Relaxed point defects in TiPt5Si (P4/mmm)

Each is one defect in a periodic cell, named by the atoms that it adds and removes. Nearby atoms may have rearranged, and its site needn't be the most stable one. Unless it was free, the lattice is the bulk crystal's, which may come from another functional.

One Pt vacancy (Pt39Si8Ti8), relaxed in r2SCAN:
55
Lattice="0 -7.8499 6.9641 -7.8499 0 6.9641 -15.6999 -15.6999 13.9283" pbc="T T T"
Pt -1.966 -3.926 4.972
Pt -3.926 -1.966 4.972
Pt -5.887 -5.887 6.964
Pt -5.887 -7.845 8.946
Pt -7.845 -5.887 8.946
Pt -7.849 -9.808 8.956
Pt -3.926 -9.808 8.956
Pt -9.808 -7.849 8.956
Pt -9.808 -3.926 8.956
Si -11.778 -11.778 10.452
Si -7.846 -7.846 10.452
Pt -9.808 -11.776 11.936
Pt -5.887 -11.78 11.946
Pt -11.776 -9.808 11.936
Pt -7.849 -9.816 11.936
Pt -9.816 -7.849 11.936
Pt -11.78 -5.887 11.946
Pt -5.887 -7.845 11.967
Pt -7.845 -5.887 11.967
Ti -15.638 -15.638 13.928
Ti -11.837 -15.638 13.928
Pt -9.836 -13.737 13.928
Ti -15.638 -11.837 13.928
Ti -11.837 -11.837 13.928
Ti -7.861 -11.764 13.928
Pt -13.737 -9.836 13.928
Pt -9.812 -9.812 13.928
Ti -11.764 -7.861 13.928
Pt -15.699 -17.666 15.92
Pt -11.776 -17.666 15.92
Pt -17.666 -15.699 15.92
Pt -13.737 -15.695 15.89
Pt -15.695 -13.737 15.89
Pt -11.78 -13.737 15.89
Pt -17.666 -11.776 15.92
Pt -13.737 -11.78 15.89
Si -15.696 -19.628 17.416
Si -19.628 -15.696 17.416
Si -15.696 -15.696 17.405
Si -11.778 -15.696 17.405
Si -15.696 -11.778 17.405
Si -11.778 -11.778 17.405
Pt -13.737 -19.63 18.931
Pt -15.699 -17.658 18.9
Pt -17.658 -15.699 18.9
Pt -13.737 -15.695 18.91
Pt -19.63 -13.737 18.931
Pt -15.695 -13.737 18.91
Pt -17.639 -21.587 20.892
Ti -19.614 -19.614 20.892
Pt -17.662 -17.662 20.892
Pt -21.587 -17.639 20.892
Ti -15.711 -15.711 20.892
Pt -19.63 -21.587 22.875
Pt -21.587 -19.63 22.875
